Relaxed structures from a DFT study of one NH3 molecule on free-standing graphene with a six-atom hole (one ring)

They can include metastable forms, forms that only their symmetry keeps from distorting, and reference structures, such as a clean host or a free molecule. Many lattices were held, and may come from another functional. Learned potentials proposed many of the starting structures, and made any amorphous part.

A sheet (66 C, 3 H and 1 N atoms), relaxed in r2SCAN+rVV10:
70
Lattice="14.7365 0 0 -7.3683 12.7622 0 0 0 14" pbc="T T F"
C 3.775 0.764 5.1
C 6.236 0.759 5.095
C 8.683 0.758 5.087
C 11.143 0.764 5.083
C 2.624 1.513 5.101
C 5.01 1.474 5.098
C 7.459 1.468 5.093
C 9.909 1.474 5.088
C 12.295 1.513 5.089
C 2.551 2.885 5.1
C 5.006 2.888 5.097
C 7.459 2.89 5.095
C 9.913 2.888 5.093
C 12.368 2.884 5.095
C 0.092 2.975 5.1
C -1.133 3.598 5.099
C 1.315 3.598 5.1
C 3.784 3.599 5.098
C 6.236 3.598 5.096
C 8.683 3.599 5.095
C 11.135 3.598 5.096
C -1.135 5.022 5.099
C 1.318 5.023 5.097
C 3.777 5.018 5.095
C 6.234 5.012 5.095
C 8.684 5.012 5.096
C 11.142 5.018 5.098
C -2.368 5.727 5.098
C 0.091 5.726 5.097
C 2.55 5.727 5.094
C 5.002 5.723 5.093
C 7.459 5.717 5.095
C 9.916 5.723 5.097
C -2.365 7.141 5.098
C 0.091 7.147 5.094
C 2.548 7.141 5.087
C 5 7.137 5.087
C 7.459 7.138 5.093
C 9.918 7.137 5.098
C -3.591 7.846 5.099
C 3.773 7.846 5.081
C 6.232 7.841 5.088
C 8.686 7.841 5.096
C -1.134 7.852 5.095
C 1.316 7.852 5.087
C -3.585 9.265 5.099
C -1.132 9.265 5.094
C 1.315 9.266 5.08
C 3.766 9.265 5.071
C 6.235 9.265 5.083
C 8.683 9.266 5.096
C 7.459 9.888 5.089
C -4.817 9.979 5.099
C -2.363 9.976 5.097
C 0.092 9.973 5.087
C 2.544 9.975 5.07
C 4.998 9.978 5.072
C -4.744 11.351 5.1
C -2.358 11.389 5.097
C 0.091 11.395 5.088
C 2.54 11.388 5.072
C 4.926 11.35 5.071
C -3.593 12.1 5.1
C -1.132 12.104 5.094
C 1.315 12.104 5.082
C 3.774 12.099 5.073
H 4.361 10.959 7.698
N 3.655 10.556 8.309
H 4.137 9.878 8.892
H 3.358 11.301 8.93

A sheet (66 C, 3 H and 1 N atoms), relaxed in r2SCAN+rVV10:
70
Lattice="14.7365 0 0 -7.3683 12.7622 0 0 0 14" pbc="T T F"
H -0.353 0.611 7.001
C 3.711 0.712 6.999
C 6.187 0.71 7
C 8.676 0.721 7
H 1.602 0.772 6.999
C 11.223 0.754 7
C 2.497 1.383 7
C 4.94 1.411 7
C 7.421 1.416 7
C 9.934 1.438 7
N -0.856 1.482 7
C 12.438 1.583 7
C -0.221 2.782 7
C 2.399 2.765 7
C 4.893 2.82 7
C 7.369 2.837 7
C 9.828 2.856 7
C 12.224 2.957 7
C 1.104 3.419 7
C 3.639 3.502 7
C 6.129 3.533 7
C 8.587 3.551 7
C 11.004 3.611 7
C -1.305 3.655 7
C 1.156 4.878 7
C 3.644 4.922 7
C 6.12 4.945 7
C -1.262 5.038 7
C 8.577 4.968 6.999
C 11.02 5.021 6.999
C 2.405 5.609 7
C 4.878 5.639 7
C -2.49 5.729 6.999
C -0.019 5.679 7
C 7.347 5.659 6.999
C 9.796 5.704 6.999
C 2.431 7.044 7
C -2.47 7.131 6.999
C 0 7.101 6.999
C 4.886 7.054 7
C 7.352 7.079 6.999
C 9.809 7.112 6.999
C -3.696 7.823 6.999
C -1.223 7.818 6.999
C 1.226 7.799 7
C 3.659 7.759 7
C 6.121 7.766 6.999
C 8.576 7.798 6.999
C -3.673 9.234 6.999
C -1.206 9.229 6.999
C 1.244 9.221 6.999
C 3.676 9.189 7
C 6.132 9.189 6.999
C 8.585 9.221 6.999
C 7.354 9.815 6.999
C -4.91 9.937 6.999
C -2.439 9.935 6.999
C 0.026 9.934 6.999
C 2.48 9.935 7
C 4.896 9.905 7
C -4.808 11.301 6.999
C -2.418 11.344 6.999
C 4.922 11.292 7
C 0.046 11.358 6.999
C 2.515 11.362 7
H 5.898 11.761 7
C -3.655 12.046 6.999
C -1.183 12.058 6.999
C 1.284 12.067 7
C 3.774 12.067 7

A sheet (66 C, 3 H and 1 N atoms), relaxed in r2SCAN+rVV10:
70
Lattice="14.7365 0 0 -7.3683 12.7622 0 0 0 14" pbc="T T F"
C 3.689 0.708 5.917
C 6.149 0.702 5.921
C 8.595 0.702 5.921
C 11.056 0.708 5.917
C 4.923 1.418 5.92
C 7.372 1.411 5.922
C 9.821 1.418 5.92
C 2.537 1.457 5.915
C 12.207 1.456 5.915
C 2.464 2.828 5.917
C 4.919 2.832 5.921
C 7.372 2.834 5.922
C 9.826 2.831 5.921
C 12.28 2.828 5.917
C 0.004 2.919 5.915
C -1.22 3.542 5.917
C 1.228 3.542 5.917
C 3.696 3.542 5.921
C 6.149 3.542 5.923
C 8.595 3.542 5.923
C 11.048 3.542 5.921
C -1.223 4.966 5.921
C 1.231 4.966 5.921
C 3.69 4.962 5.922
C 6.147 4.955 5.923
C 8.597 4.955 5.924
C 11.054 4.961 5.923
C -2.455 5.67 5.922
C 0.004 5.669 5.921
C 2.463 5.67 5.922
C 4.915 5.667 5.923
C 7.372 5.661 5.924
C 9.829 5.667 5.924
C -2.453 7.084 5.923
C 0.004 7.09 5.922
C 2.461 7.084 5.923
C 4.913 7.08 5.923
C 7.372 7.081 5.924
C 9.831 7.08 5.924
C -3.679 7.789 5.923
C -1.221 7.795 5.923
C 1.229 7.795 5.922
C 3.686 7.789 5.923
C 6.146 7.784 5.924
C 8.598 7.785 5.924
C -3.672 9.208 5.922
C -1.219 9.208 5.922
C 1.227 9.208 5.922
C 3.679 9.208 5.922
C 6.148 9.209 5.922
C 8.596 9.209 5.922
C 7.372 9.831 5.922
C -4.904 9.922 5.921
C -2.45 9.919 5.922
C 0.004 9.917 5.922
C 2.457 9.919 5.922
C 4.912 9.922 5.921
C -4.831 11.293 5.919
C -2.445 11.332 5.921
C 0.004 11.339 5.921
C 2.453 11.332 5.921
C 4.838 11.293 5.919
C -3.68 12.043 5.918
C -1.219 12.048 5.921
C 1.227 12.048 5.921
C 3.687 12.043 5.918
H 6.679 12.494 7.452
H -6.456 12.54 7.681
H 0.012 1.093 7.986
N 0.028 0.08 8.085

A sheet (66 C, 3 H and 1 N atoms), relaxed in r2SCAN+rVV10:
70
Lattice="14.7365 0 0 -7.3683 12.7622 0 0 0 14" pbc="T T F"
C 3.699 0.72 5.883
C 6.16 0.714 5.885
C 8.608 0.714 5.879
C 11.069 0.719 5.863
C 4.934 1.43 5.886
C 7.384 1.423 5.883
C 9.834 1.429 5.873
C 2.548 1.469 5.882
C 12.219 1.469 5.855
C 2.475 2.84 5.882
C 4.93 2.843 5.886
C 7.384 2.846 5.883
C 9.838 2.843 5.876
C 12.291 2.84 5.866
C 0.015 2.932 5.872
C -1.21 3.554 5.871
C 1.239 3.554 5.879
C 3.708 3.554 5.885
C 6.16 3.554 5.885
C 8.607 3.554 5.881
C 11.059 3.554 5.874
C -1.211 4.978 5.878
C 1.242 4.978 5.882
C 3.701 4.974 5.884
C 6.159 4.967 5.883
C 8.608 4.967 5.881
C 11.066 4.974 5.878
C -2.444 5.682 5.879
C 0.015 5.681 5.881
C 2.474 5.682 5.883
C 4.927 5.679 5.883
C 7.383 5.673 5.881
C 9.84 5.678 5.88
C -2.441 7.096 5.881
C 0.015 7.102 5.883
C 2.472 7.096 5.882
C 4.925 7.093 5.878
C 7.383 7.093 5.877
C 9.843 7.092 5.879
C -3.667 7.801 5.88
C -1.21 7.807 5.883
C 1.24 7.807 5.883
C 3.697 7.801 5.878
C 6.157 7.797 5.874
C 8.61 7.796 5.876
C -3.66 9.22 5.88
C -1.208 9.221 5.884
C 1.239 9.221 5.881
C 3.691 9.22 5.872
C 6.159 9.222 5.864
C 8.608 9.22 5.869
C 7.383 9.842 5.86
C -4.893 9.934 5.875
C -2.439 9.931 5.883
C 0.015 9.929 5.883
C 2.469 9.931 5.875
C 4.923 9.935 5.862
C -4.82 11.305 5.877
C -2.434 11.345 5.884
C 2.466 11.345 5.872
C 4.852 11.306 5.85
C 0.016 11.351 5.883
C -3.669 12.055 5.882
C -1.208 12.06 5.885
C 1.239 12.06 5.879
C 3.7 12.054 5.862
H 14.674 0.006 6.752
N 7.159 12.679 7.753
H -0.02 0.834 8.15
H -6.849 12.057 8.092
